Relaxed structures from a DFT study of C on Si's site at the intrinsic stacking fault on (111) in SiC (F-43m)

They can include metastable forms, forms that only their symmetry keeps from distorting, and reference structures, such as a clean host or a free molecule. Many lattices were held, and may come from another functional. Learned potentials proposed many of the starting structures, and made any amorphous part.

A periodic cell with the fault and a point defect at one site (133 C and 131 Si atoms), relaxed in r2SCAN:
264
Lattice="9.2362 -5.3325 0 0 10.6651 0 0 0 27.6685" pbc="T T T"
Si 3.079 5.333 -0.003
C 4.618 -2.666 1.884
C 7.697 -2.667 1.884
C 3.079 -0.001 1.885
C 6.159 -0.002 1.887
C 1.539 2.666 1.885
C 4.619 2.666 1.885
C 7.697 2.665 1.884
C 0 5.332 1.884
C 3.079 5.334 1.887
C 6.157 5.332 1.884
C 9.235 5.331 1.887
C 1.539 7.999 1.884
Si 6.158 -3.556 2.512
Si 1.539 -0.89 2.514
Si 4.619 -0.89 2.514
Si 7.7 -0.891 2.516
Si 0 1.777 2.514
Si 3.079 1.777 2.512
Si 6.158 1.777 2.514
Si 1.539 4.443 2.514
Si 4.618 4.444 2.514
Si 7.694 4.441 2.516
Si 0 7.109 2.512
Si 3.079 7.113 2.516
C 6.157 -3.556 4.398
C 1.538 -0.889 4.402
C 4.62 -0.889 4.402
C 7.704 -0.893 4.407
C 0 1.775 4.402
C 3.079 1.777 4.399
C 6.158 1.775 4.402
C 1.541 4.445 4.402
C 4.617 4.445 4.402
C 7.69 4.439 4.407
C 0 7.11 4.398
C 3.079 7.118 4.407
Si 3.079 -1.766 5.04
Si 6.16 -1.779 5.028
Si 1.54 0.888 5.027
Si 4.618 0.888 5.027
Si 7.699 0.886 5.028
Si 0.01 3.549 5.04
Si 6.147 3.549 5.04
Si 3.079 3.555 5.027
Si 9.233 3.553 5.028
Si 1.54 6.224 5.028
Si 4.618 6.224 5.028
Si 7.694 6.219 5.028
C 3.079 -1.753 6.939
C 6.164 -1.779 6.914
C 1.538 0.888 6.911
C 4.62 0.888 6.911
C 7.701 0.884 6.914
C 0.021 3.543 6.939
C 6.136 3.543 6.939
C 3.079 3.557 6.911
C 9.23 3.553 6.914
C 1.541 6.227 6.914
C 4.616 6.227 6.914
C 7.692 6.217 6.914
Si 4.618 -2.657 7.542
Si 7.705 -2.671 7.542
Si 6.16 -0.002 7.538
Si 7.689 2.661 7.542
Si 0.008 5.328 7.542
Si 3.079 5.335 7.538
Si 6.149 5.328 7.542
Si 9.234 5.331 7.538
Si 1.539 8.008 7.542
Si 3.079 0.041 7.571
Si 1.575 2.645 7.571
Si 4.583 2.645 7.571
C 7.726 -2.675 9.424
C 4.611 -2.636 9.424
C 6.165 -0.005 9.422
C 7.667 2.658 9.424
C 0.022 5.311 9.424
C 3.079 5.342 9.422
C 6.135 5.312 9.424
C 9.229 5.328 9.422
C 1.546 8.029 9.424
C 3.079 0.191 9.489
C 1.705 2.571 9.49
C 4.453 2.571 9.49
Si 6.158 -3.555 10.05
Si 7.706 -0.894 10.047
C 3.079 1.778 10.049
Si 7.688 4.439 10.047
Si 0 7.11 10.05
Si 3.079 7.121 10.047
Si 1.551 -0.84 10.054
Si 4.606 -0.84 10.054
Si 0.048 1.763 10.054
Si 6.11 1.763 10.054
Si 1.576 4.409 10.054
Si 4.582 4.41 10.054
C 3.079 1.777 11.728
C 6.158 -3.555 11.931
C 9.235 -3.556 11.93
C 4.62 -0.889 11.93
C 7.699 -0.89 11.929
C 6.159 1.776 11.93
C 1.54 4.446 11.93
C 4.618 4.446 11.93
C 7.696 4.443 11.929
C 0 7.11 11.931
C 3.079 7.112 11.929
C 1.538 9.776 11.93
Si 1.555 0.898 12.511
Si 4.603 0.898 12.511
Si 3.079 3.537 12.511
Si 7.697 -4.445 12.559
Si 3.079 -1.776 12.557
Si 6.159 -1.776 12.559
Si 7.696 0.888 12.559
Si 0.001 3.554 12.557
Si 6.156 3.554 12.557
Si 1.541 6.222 12.559
Si 4.617 6.222 12.559
Si -0.001 8.889 12.559
C 7.698 -4.443 14.449
C 6.157 -1.776 14.448
C 9.235 -1.777 14.446
C 1.553 0.897 14.419
C 4.605 0.897 14.419
C 7.696 0.889 14.448
C 3.079 3.539 14.419
C 6.159 3.556 14.446
C 1.54 6.22 14.448
C 4.618 6.22 14.448
C 0.001 8.889 14.449
C 3.079 8.886 14.446
Si 6.158 -3.555 15.079
Si 1.543 -0.884 15.067
Si 4.615 -0.884 15.067
Si 7.696 -0.888 15.079
Si 0.006 1.778 15.068
Si 3.079 1.778 15.072
Si 6.152 1.778 15.067
Si 1.542 4.439 15.067
Si 4.615 4.439 15.067
Si 7.698 4.444 15.079
Si 0 7.11 15.079
Si 3.079 7.109 15.079
C 6.158 -3.555 16.97
C 1.539 -0.885 16.963
C 4.619 -0.885 16.963
C 7.698 -0.889 16.969
C 0.003 1.776 16.963
C 3.079 1.777 16.965
C 6.155 1.776 16.963
C 1.543 4.442 16.963
C 4.615 4.442 16.963
C 7.696 4.443 16.969
C 0 7.11 16.97
C 3.079 7.111 16.969
Si 7.698 -4.444 17.594
Si 3.079 -1.775 17.592
Si 6.157 -1.776 17.594
Si 1.54 0.889 17.595
Si 4.618 0.889 17.594
Si 7.696 0.889 17.594
Si 0.002 3.554 17.592
Si 3.079 3.554 17.594
Si 6.156 3.554 17.592
Si 1.54 6.22 17.595
Si 4.618 6.22 17.595
Si 0.001 8.889 17.595
C 7.698 -4.444 19.482
C 3.079 -1.777 19.481
C 6.157 -1.777 19.482
C 1.54 0.889 19.482
C 4.618 0.889 19.482
C 7.696 0.889 19.482
C 0.001 3.554 19.481
C 3.079 3.554 19.482
C 6.157 3.554 19.481
C 1.54 6.22 19.482
C 4.618 6.22 19.482
C 0.001 8.888 19.482
Si 4.618 -2.667 20.111
Si 7.697 -2.666 20.111
Si 0.001 0 20.112
Si 3.079 0 20.112
Si 6.157 0 20.112
Si 1.54 2.666 20.112
Si 4.618 2.666 20.112
Si 7.697 2.666 20.111
Si 0 5.332 20.111
Si 3.079 5.332 20.112
Si 6.158 5.332 20.111
Si 1.54 7.999 20.111
C 4.618 -2.667 22
C 7.697 -2.667 22
C 0 0 22.001
C 3.079 0 22.001
C 6.158 0 22.001
C 1.54 2.666 22.001
C 4.618 2.666 22.001
C 7.697 2.666 22
C 0 5.332 22
C 3.079 5.332 22.001
C 6.158 5.332 22
C 1.54 7.998 22
Si 6.158 -3.556 22.629
Si 1.54 -0.889 22.629
Si 4.618 -0.889 22.629
Si 7.697 -0.889 22.629
Si 0 1.777 22.629
Si 3.079 1.777 22.63
Si 6.158 1.777 22.629
Si 1.539 4.443 22.629
Si 4.618 4.443 22.629
Si 7.697 4.443 22.629
Si 0 7.11 22.628
Si 3.079 7.109 22.629
C 6.158 -3.556 24.517
C 1.54 -0.889 24.518
C 4.618 -0.889 24.518
C 7.697 -0.889 24.517
C 0 1.777 24.518
C 3.079 1.777 24.519
C 6.158 1.777 24.517
C 1.54 4.443 24.518
C 4.618 4.443 24.517
C 7.697 4.443 24.517
C 0 7.109 24.517
C 3.079 7.109 24.517
Si 7.697 -4.445 25.146
Si 3.079 -1.778 25.146
Si 6.158 -1.778 25.146
Si 1.539 0.888 25.147
Si 4.619 0.888 25.147
Si 7.697 0.888 25.146
Si 0 3.554 25.146
Si 3.079 3.555 25.147
Si 6.158 3.554 25.146
Si 1.54 6.221 25.146
Si 4.618 6.221 25.146
Si 0 8.887 25.146
C 7.697 -4.445 27.036
C 3.079 -1.778 27.035
C 6.158 -1.778 27.036
C 1.539 0.888 27.037
C 4.619 0.888 27.036
C 7.697 0.888 27.036
C 0 3.554 27.035
C 3.079 3.555 27.036
C 6.158 3.554 27.035
C 1.54 6.221 27.036
C 4.618 6.221 27.036
C 0 8.887 27.036
Si 4.618 -2.667 27.664
Si 7.697 -2.667 27.664
Si 3.079 -0.001 27.664
Si 6.158 -0.001 27.666
Si 1.539 2.666 27.664
Si 4.618 2.666 27.665
Si 7.697 2.666 27.664
Si 0 5.332 27.664
Si 6.157 5.332 27.664
Si 1.54 7.998 27.664
Si -0.001 10.664 27.666

A periodic cell with the fault and a point defect at one site (133 C and 131 Si atoms), relaxed in r2SCAN:
264
Lattice="9.2362 -5.3325 0 0 10.6651 0 0 0 27.6685" pbc="T T T"
Si 4.618 -2.657 0.001
Si 7.705 -2.672 0.001
Si 3.079 0.041 0.03
Si 1.575 2.645 0.029
Si 4.582 2.645 0.03
Si 7.689 2.661 0.001
Si 0.008 5.327 0.001
Si 6.149 5.327 0.001
Si 1.539 8.008 0.001
C 7.726 -2.675 1.883
C 4.61 -2.637 1.883
C 6.165 -0.005 1.882
C 3.079 0.19 1.948
C 1.704 2.571 1.948
C 4.453 2.571 1.948
C 7.667 2.658 1.884
C 0.022 5.311 1.883
C 3.079 5.341 1.882
C 6.135 5.311 1.883
C 9.229 5.328 1.882
C 1.546 8.029 1.883
Si 6.157 -3.555 2.509
Si 7.706 -0.894 2.507
Si 1.551 -0.841 2.514
Si 4.606 -0.841 2.514
Si 0.048 1.764 2.514
C 3.078 1.777 2.508
Si 6.109 1.764 2.514
Si 1.575 4.409 2.514
Si 4.582 4.409 2.514
Si 7.688 4.439 2.507
Si 0 7.11 2.509
Si 3.078 7.12 2.508
C 3.079 1.778 4.186
C 6.158 -3.555 4.39
C 9.235 -3.555 4.391
C 4.619 -0.89 4.391
C 7.698 -0.889 4.391
C 6.159 1.777 4.391
C 1.539 4.445 4.391
C 4.618 4.445 4.391
C 7.696 4.443 4.391
C 0 7.11 4.39
C 3.079 7.111 4.391
C 1.538 9.775 4.391
Si 7.697 -4.444 5.014
Si 3.079 -1.777 5.015
Si 6.158 -1.777 5.014
Si 1.555 0.898 4.965
Si 4.603 0.898 4.965
Si 7.696 0.889 5.014
Si 3.079 3.537 4.965
Si 0.001 3.555 5.015
Si 6.157 3.555 5.015
Si 1.54 6.221 5.014
Si 4.618 6.221 5.014
Si 0 8.888 5.014
C 7.698 -4.442 6.899
C 3.079 -1.778 6.9
C 6.156 -1.777 6.899
C 1.555 0.898 6.867
C 4.603 0.898 6.867
C 7.696 0.89 6.899
C 3.079 3.538 6.868
C 0 3.556 6.9
C 6.158 3.556 6.9
C 1.539 6.22 6.899
C 4.619 6.22 6.899
C 0.002 8.888 6.899
Si 7.696 -2.665 7.527
Si 0.008 0.005 7.511
Si 3.079 0.003 7.515
Si 6.15 0.005 7.511
Si 9.235 0 7.527
Si 1.542 2.665 7.515
Si 4.616 2.665 7.515
Si 7.698 2.668 7.527
Si 3.079 5.324 7.511
Si 6.159 5.333 7.527
Si 1.541 7.998 7.527
Si 4.617 7.998 7.527
C 4.618 -2.667 9.413
C 7.696 -2.665 9.413
C 0.006 0.003 9.403
C 3.079 0.002 9.405
C 6.152 0.003 9.403
C 1.541 2.666 9.405
C 4.618 2.666 9.405
C 7.698 2.667 9.413
C -0.001 5.333 9.413
C 3.079 5.327 9.403
C 6.159 5.333 9.413
C 1.54 7.998 9.413
Si 6.158 -3.555 10.04
Si 1.542 -0.888 10.036
Si 4.617 -0.888 10.036
Si 7.694 -0.887 10.036
Si 0.002 1.779 10.036
Si 3.079 1.778 10.036
Si 6.157 1.779 10.036
Si 1.539 4.442 10.036
Si 4.619 4.442 10.036
Si 7.7 4.446 10.036
Si 0 7.11 10.04
Si 3.079 7.107 10.036
C 6.158 -3.555 11.927
C 1.54 -0.888 11.924
C 4.618 -0.888 11.924
C 7.695 -0.888 11.924
C 0.001 1.778 11.924
C 3.079 1.778 11.924
C 6.157 1.778 11.924
C 1.54 4.443 11.924
C 4.618 4.443 11.924
C 7.699 4.445 11.924
C 0 7.11 11.927
C 3.079 7.108 11.924
Si 7.698 -4.443 12.558
Si 3.079 -1.778 12.557
Si 6.157 -1.777 12.558
Si 1.54 0.889 12.558
Si 4.618 0.889 12.558
Si 7.697 0.889 12.558
Si 0 3.555 12.557
Si 3.079 3.555 12.558
Si 6.158 3.555 12.557
Si 1.54 6.221 12.558
Si 4.619 6.221 12.558
Si 0.001 8.888 12.558
C 3.079 -1.778 14.45
C 0 3.555 14.45
C 7.698 -4.444 14.451
C 6.158 -1.778 14.451
C 1.54 0.888 14.451
C 4.618 0.888 14.451
C 7.697 0.889 14.451
C 3.079 3.554 14.451
C 6.158 3.555 14.45
C 1.54 6.221 14.451
C 4.618 6.221 14.451
C 0.001 8.887 14.451
Si 6.158 -3.555 15.083
Si 1.54 -0.889 15.083
Si 4.618 -0.889 15.083
Si 7.697 -0.889 15.083
Si 0.001 1.777 15.083
Si 3.079 1.777 15.083
Si 6.158 1.777 15.083
Si 1.54 4.443 15.083
Si 4.619 4.443 15.083
Si 7.697 4.444 15.083
Si 0 7.11 15.083
Si 3.079 7.11 15.083
C 6.158 -3.556 16.976
C 1.54 -0.89 16.976
C 4.618 -0.889 16.976
C 7.697 -0.89 16.976
C 0.001 1.777 16.976
C 3.079 1.777 16.977
C 6.158 1.777 16.976
C 1.54 4.443 16.976
C 4.619 4.443 16.976
C 7.697 4.443 16.976
C 0 7.109 16.976
C 3.079 7.109 16.976
Si 7.697 -4.445 17.604
Si 3.079 -1.778 17.604
Si 6.158 -1.778 17.604
Si 1.54 0.888 17.604
Si 4.619 0.888 17.605
Si 7.697 0.888 17.604
Si 0 3.554 17.604
Si 3.079 3.554 17.604
Si 6.158 3.554 17.604
Si 1.54 6.22 17.604
Si 4.619 6.22 17.604
Si 0.001 8.887 17.604
C 7.697 -4.445 19.492
C 3.079 -1.778 19.492
C 6.158 -1.778 19.492
C 1.539 0.887 19.493
C 4.619 0.887 19.493
C 7.697 0.888 19.492
C 0 3.554 19.491
C 3.079 3.555 19.493
C 6.158 3.554 19.492
C 1.54 6.22 19.492
C 4.618 6.22 19.492
C 0 8.887 19.492
Si 4.618 -2.667 20.121
Si 7.697 -2.667 20.121
Si 3.079 -0.001 20.122
Si 6.159 -0.001 20.123
Si 1.54 2.665 20.121
Si 4.619 2.666 20.122
Si 7.697 2.665 20.121
Si 0.001 5.331 20.121
Si 3.079 5.333 20.123
Si 6.158 5.332 20.121
Si 1.54 7.998 20.121
Si 0 10.664 20.123
C 4.618 -2.666 22.01
C 7.697 -2.667 22.01
C 3.079 -0.001 22.01
C 6.159 -0.002 22.013
C 1.539 2.666 22.01
C 4.619 2.666 22.01
C 7.697 2.665 22.01
C 0.001 5.332 22.01
C 3.079 5.334 22.013
C 6.157 5.332 22.01
C 9.235 5.331 22.013
C 1.539 7.999 22.01
Si 6.158 -3.556 22.638
Si 4.619 -0.89 22.64
Si 7.7 -0.891 22.642
Si 0 1.777 22.639
Si 3.079 1.777 22.638
Si 6.158 1.777 22.64
Si 1.539 4.443 22.639
Si 4.618 4.443 22.64
Si 7.694 4.441 22.642
Si 0 7.109 22.638
Si 3.079 7.113 22.642
Si 1.539 9.775 22.64
C 6.157 -3.556 24.525
C 4.62 -0.889 24.528
C 7.703 -0.893 24.533
C -0.001 1.775 24.528
C 3.079 1.777 24.526
C 6.158 1.775 24.528
C 1.54 4.444 24.528
C 4.617 4.444 24.528
C 7.69 4.439 24.533
C 0 7.11 24.525
C 3.079 7.117 24.533
C 1.538 9.776 24.528
Si 3.079 -1.766 25.166
Si 6.16 -1.779 25.155
Si 1.539 0.888 25.154
Si 4.618 0.888 25.154
Si 7.699 0.886 25.155
Si 0.01 3.549 25.166
Si 6.147 3.549 25.167
Si 3.079 3.554 25.154
Si 9.233 3.553 25.155
Si 1.54 6.224 25.155
Si 4.617 6.224 25.155
Si 7.694 6.219 25.155
C 6.164 -1.78 27.041
C 1.538 0.887 27.038
C 4.62 0.887 27.038
C 7.701 0.884 27.041
C 3.079 3.556 27.038
C 9.23 3.553 27.041
C 1.541 6.227 27.041
C 4.616 6.227 27.041
C 7.692 6.216 27.041
C 3.079 -1.754 27.066
C 0.021 3.543 27.066
C 6.136 3.542 27.066
Si 6.16 -0.002 27.666
Si 3.078 5.335 27.665
Si 9.234 5.331 27.666

A periodic cell with the fault and a point defect at one site (133 C and 131 Si atoms), relaxed in r2SCAN:
264
Lattice="9.2362 -5.3325 0 0 10.6651 0 0 0 27.6685" pbc="T T T"
Si 7.733 -2.701 0
Si 3.031 -0.014 0
Si 1.504 2.632 0
Si 7.709 2.715 0
Si 6.206 5.319 0
Si 1.528 8.047 0
C 0 0 1.672
C 4.62 -2.667 1.877
C 7.697 -2.664 1.877
C 3.08 0 1.877
C 6.158 0 1.876
C 1.54 2.668 1.877
C 4.617 2.666 1.877
C 7.696 2.666 1.877
C 0 5.334 1.877
C 3.079 5.333 1.876
C 6.157 5.332 1.877
C 1.541 7.998 1.877
Si 6.159 -3.555 2.501
Si 1.524 -0.879 2.452
Si 4.618 -0.889 2.5
Si 7.698 -0.889 2.5
Si 0 1.76 2.451
Si 3.078 1.777 2.501
Si 6.158 1.778 2.5
Si 1.539 4.444 2.5
Si 4.619 4.444 2.5
Si 7.713 4.453 2.451
Si 0 7.112 2.501
Si 3.079 7.111 2.5
C 6.157 -3.554 4.386
C 1.524 -0.88 4.354
C 4.617 -0.887 4.385
C 7.696 -0.89 4.385
C 0 1.76 4.354
C 3.08 1.778 4.386
C 6.16 1.778 4.385
C 1.54 4.442 4.385
C 4.619 4.446 4.385
C 7.712 4.453 4.354
C 0 7.11 4.386
C 3.077 7.11 4.385
Si 7.7 -4.445 5.001
Si 3.071 -1.773 4.998
Si 6.156 -1.777 5.013
Si 1.537 0.888 5.001
Si 4.619 0.89 5.013
Si 7.698 0.888 5.013
Si 0 3.546 4.998
Si 3.081 3.555 5.013
Si 6.166 3.56 4.998
Si 1.539 6.22 5.013
Si 4.618 6.223 5.013
Si 0 8.891 5.001
C 7.698 -4.444 6.892
C 3.074 -1.774 6.89
C 6.157 -1.777 6.899
C 1.539 0.888 6.892
C 4.619 0.89 6.899
C 7.697 0.888 6.899
C 0 3.549 6.889
C 3.08 3.556 6.899
C 6.163 3.559 6.889
C 1.539 6.221 6.899
C 4.618 6.222 6.899
C 0 8.889 6.892
Si 4.615 -2.664 7.523
Si 7.697 -2.668 7.523
Si 0 0 7.523
Si 3.078 0.001 7.523
Si 6.158 0 7.527
Si 1.54 2.665 7.523
Si 4.622 2.669 7.523
Si 7.699 2.667 7.523
Si 0 5.329 7.523
Si 3.079 5.333 7.527
Si 6.159 5.334 7.523
Si 1.538 8 7.523
C 4.616 -2.665 9.411
C 7.697 -2.667 9.412
C 0.001 0 9.411
C 3.079 0 9.412
C 6.158 0 9.414
C 1.54 2.666 9.412
C 4.62 2.668 9.412
C 7.698 2.667 9.411
C 0 5.33 9.411
C 3.079 5.333 9.414
C 6.158 5.333 9.412
C 1.539 7.999 9.412
Si 6.157 -3.554 10.039
Si 1.539 -0.888 10.04
Si 4.618 -0.888 10.041
Si 7.697 -0.889 10.041
Si 0 1.777 10.04
Si 3.08 1.778 10.039
Si 6.159 1.778 10.041
Si 1.54 4.443 10.041
Si 4.619 4.444 10.041
Si 7.698 4.444 10.04
Si 0 7.109 10.039
Si 3.078 7.11 10.041
C 6.158 -3.555 11.927
C 1.54 -0.889 11.928
C 4.618 -0.889 11.928
C 7.698 -0.889 11.928
C 0.001 1.777 11.928
C 3.08 1.778 11.928
C 6.158 1.778 11.928
C 1.54 4.443 11.928
C 4.619 4.444 11.928
C 7.698 4.444 11.928
C 0.001 7.11 11.928
C 3.079 7.11 11.928
Si 7.697 -4.444 12.561
Si 3.079 -1.777 12.562
Si 6.158 -1.777 12.561
Si 1.54 0.889 12.561
Si 4.619 0.889 12.561
Si 7.697 0.889 12.561
Si 0.001 3.555 12.562
Si 3.079 3.555 12.562
Si 6.158 3.555 12.562
Si 1.54 6.221 12.562
Si 4.619 6.222 12.561
Si 0 8.888 12.561
C 7.698 -4.444 14.454
C 3.079 -1.778 14.455
C 6.158 -1.778 14.454
C 1.54 0.889 14.454
C 4.619 0.889 14.454
C 7.698 0.889 14.454
C 0.001 3.555 14.454
C 3.079 3.555 14.454
C 6.158 3.555 14.454
C 1.54 6.221 14.454
C 4.619 6.221 14.454
C 0.001 8.887 14.455
Si 6.158 -3.555 15.086
Si 1.54 -0.889 15.087
Si 4.619 -0.889 15.087
Si 7.698 -0.889 15.087
Si 0.001 1.778 15.087
Si 3.08 1.777 15.087
Si 6.158 1.778 15.087
Si 1.54 4.444 15.087
Si 4.619 4.444 15.087
Si 7.697 4.444 15.087
Si 0.001 7.11 15.087
Si 3.079 7.11 15.087
C 6.158 -3.555 16.979
C 1.541 -0.889 16.981
C 4.619 -0.889 16.98
C 7.698 -0.889 16.98
C 0.001 1.778 16.98
C 3.079 1.777 16.979
C 6.158 1.777 16.98
C 1.54 4.444 16.98
C 4.619 4.444 16.98
C 7.697 4.443 16.981
C 0.001 7.11 16.979
C 3.08 7.11 16.98
Si 7.697 -4.444 17.608
Si 3.08 -1.778 17.609
Si 6.158 -1.778 17.607
Si 1.54 0.889 17.608
Si 4.619 0.889 17.607
Si 7.698 0.889 17.607
Si 0.001 3.556 17.609
Si 3.079 3.555 17.607
Si 6.158 3.555 17.609
Si 1.54 6.221 17.607
Si 4.619 6.221 17.607
Si 0.001 8.887 17.608
C 7.697 -4.444 19.495
C 3.081 -1.778 19.498
C 6.159 -1.778 19.495
C 1.54 0.889 19.495
C 4.618 0.889 19.495
C 7.697 0.889 19.495
C 0.001 3.557 19.498
C 3.079 3.555 19.495
C 6.157 3.554 19.498
C 1.54 6.222 19.495
C 4.619 6.221 19.495
C 0.001 8.887 19.495
Si 4.622 -2.668 20.127
Si 7.697 -2.666 20.125
Si 0.001 0 20.124
Si 3.08 0 20.125
Si 6.158 0 20.123
Si 1.54 2.667 20.125
Si 4.616 2.665 20.127
Si 7.697 2.666 20.125
Si 0.001 5.336 20.127
Si 3.08 5.333 20.123
Si 6.158 5.333 20.125
Si 1.54 7.999 20.125
C 4.626 -2.67 22.019
C 7.699 -2.665 22.014
C 0.001 0 22.011
C 3.08 -0.002 22.014
C 6.158 0 22.011
C 1.539 2.667 22.014
C 4.612 2.663 22.019
C 7.696 2.667 22.014
C 0.001 5.34 22.019
C 3.079 5.333 22.01
C 6.158 5.331 22.014
C 1.542 7.999 22.014
Si 1.54 -0.889 22.64
Si 4.621 -0.891 22.641
Si 7.698 -0.886 22.641
Si 0.001 1.777 22.64
Si 6.155 1.776 22.641
Si 1.54 4.447 22.641
Si 4.616 4.442 22.641
Si 7.698 4.444 22.64
Si 3.082 7.109 22.641
Si 6.168 -3.561 22.652
Si 3.069 1.772 22.652
Si 0.001 7.122 22.652
C 1.542 -0.89 24.524
C 4.623 -0.893 24.527
C 7.699 -0.882 24.527
C 0.001 1.78 24.523
C 6.152 1.776 24.527
C 4.614 4.439 24.527
C 7.696 4.443 24.524
C 1.538 4.45 24.527
C 3.086 7.109 24.527
C 6.179 -3.567 24.552
C 3.058 1.765 24.552
C 0 7.135 24.552
Si 7.733 -4.464 25.184
Si 3.082 -1.779 25.151
Si 6.167 -1.782 25.155
Si 1.504 0.868 25.184
Si 4.61 0.884 25.155
Si 7.697 0.898 25.155
Si 0.001 3.558 25.151
Si 3.071 3.55 25.155
Si 6.155 3.554 25.151
Si 1.54 6.231 25.155
Si 4.627 6.217 25.155
Si 0 8.929 25.184
C 3.087 -1.782 27.036
C 6.18 -1.799 27.038
C 4.589 0.88 27.038
C 7.704 0.919 27.038
C 3.057 3.534 27.038
C 0 3.564 27.036
C 6.15 3.551 27.036
C 4.648 6.213 27.038
C 1.532 6.251 27.038
C 7.862 -4.539 27.101
C 1.375 0.794 27.102
C 0 9.078 27.102
Si 4.628 -2.671 27.662
C 0 0 27.662
Si 6.158 0 27.663
Si 4.609 2.661 27.662
Si 0 5.343 27.662
Si 3.079 5.333 27.663
